Relaxed crystal structures

Ca2Au9Zn2Sn (C222), relaxed in r2SCAN:
{"group": "C222", "cell": {"a": 5.371, "b": 10.027, "c": 10.016}, "sites": [["Ca", "4k", 0.25, 0.25, 0.243], ["Au", "2a", 0, 0, 0], ["Au", "4k", 0.25, 0.25, 0.5478], ["Au", "4k", 0.25, 0.25, 0.9443], ["Au", "8l", 0.2492, 0.0519, 0.7499], ["Zn", "2b", 0, 0.5, 0], ["Zn", "2d", 0, 0, 0.5], ["Sn", "2c", 0.5, 0, 0.5]]}

CaAuAs (P63/mmc), relaxed in r2SCAN:
{"group": "P6_3/mmc", "cell": {"a": 4.411, "c": 7.967}, "sites": [["Ca", "2a", 0, 0, 0], ["Au", "2d", "1/3", "2/3", 0.75], ["As", "2c", "1/3", "2/3", 0.25]]}

Na2CaAu3As3 (R-3c), relaxed in r2SCAN:
{"group": "R-3c", "cell": {"a": 7.462, "c": 25.348}, "sites": [["Ca", "6b", 0, 0, 0], ["Na", "12c", 0, 0, 0.1674], ["Au", "18e", 0.3334, 0, 0.25], ["As", "18e", 0.6665, 0, 0.25]]}

NaCaAu2As2 (P-3m1), relaxed in r2SCAN:
{"group": "P-3m1", "cell": {"a": 4.314, "c": 8.505}, "sites": [["Ca", "1a", 0, 0, 0], ["Na", "1b", 0, 0, 0.5], ["Au", "2d", "1/3", "2/3", 0.7517], ["As", "2d", "1/3", "2/3", 0.2404]]}

KCaAu2As2 (P-3m1), relaxed in r2SCAN:
{"group": "P-3m1", "cell": {"a": 4.337, "c": 9.245}, "sites": [["Ca", "1a", 0, 0, 0], ["K", "1b", 0, 0, 0.5], ["Au", "2d", "1/3", "2/3", 0.7838], ["As", "2d", "1/3", "2/3", 0.2303]]}

CsCaAu2As2 (P-3m1), relaxed in r2SCAN:
{"group": "P-3m1", "cell": {"a": 4.363, "c": 9.968}, "sites": [["Ca", "1a", 0, 0, 0], ["Cs", "1b", 0, 0, 0.5], ["Au", "2d", "1/3", "2/3", 0.8012], ["As", "2d", "1/3", "2/3", 0.2124]]}

CaAu2AsTe (P3m1), relaxed in r2SCAN:
{"group": "P3m1", "cell": {"a": 4.423, "c": 7.523}, "sites": [["Ca", "1a", 0, 0, 0], ["As", "1b", "1/3", "2/3", 0.2744], ["Au", "1c", "2/3", "1/3", 0.234], ["Au", "1b", "1/3", "2/3", 0.6071], ["Te", "1c", "2/3", "1/3", 0.7475]]}

RbCaAu2As2 (P-3m1), relaxed in r2SCAN:
{"group": "P-3m1", "cell": {"a": 4.355, "c": 9.571}, "sites": [["Ca", "1a", 0, 0, 0], ["Rb", "1b", 0, 0, 0.5], ["Au", "2d", "1/3", "2/3", 0.792], ["As", "2d", "1/3", "2/3", 0.2218]]}

K2CaAu3As3 (P63/mmc), relaxed in r2SCAN:
{"group": "P6_3/mmc", "cell": {"a": 4.333, "c": 28.708}, "sites": [["Ca", "2a", 0, 0, 0], ["K", "4e", 0, 0, 0.1621], ["Au", "4f", "1/3", "2/3", 0.93], ["Au", "2c", "1/3", "2/3", 0.25], ["As", "4f", "1/3", "2/3", 0.0742], ["As", "2d", "1/3", "2/3", 0.75]]}

RbCaAu2As2 (P-6m2), relaxed in r2SCAN:
{"group": "P-6m2", "cell": {"a": 4.353, "c": 9.573}, "sites": [["Rb", "1a", 0, 0, 0], ["Ca", "1b", 0, 0, 0.5], ["Au", "2h", "1/3", "2/3", 0.2958], ["As", "2i", "2/3", "1/3", 0.2757]]}

NaCaAu2As2 (P-6m2), relaxed in r2SCAN:
{"group": "P-6m2", "cell": {"a": 4.338, "c": 8.414}, "sites": [["Na", "1a", 0, 0, 0], ["Ca", "1b", 0, 0, 0.5], ["Au", "2h", "1/3", "2/3", 0.2594], ["As", "2i", "2/3", "1/3", 0.2547]]}

RbCaAu2As2 (P63/mmc), relaxed in r2SCAN:
{"group": "P6_3/mmc", "cell": {"a": 4.353, "c": 19.161}, "sites": [["Ca", "2a", 0, 0, 0], ["Rb", "2b", 0, 0, 0.25], ["Au", "4f", "1/3", "2/3", 0.8959], ["As", "4f", "1/3", "2/3", 0.1107]]}
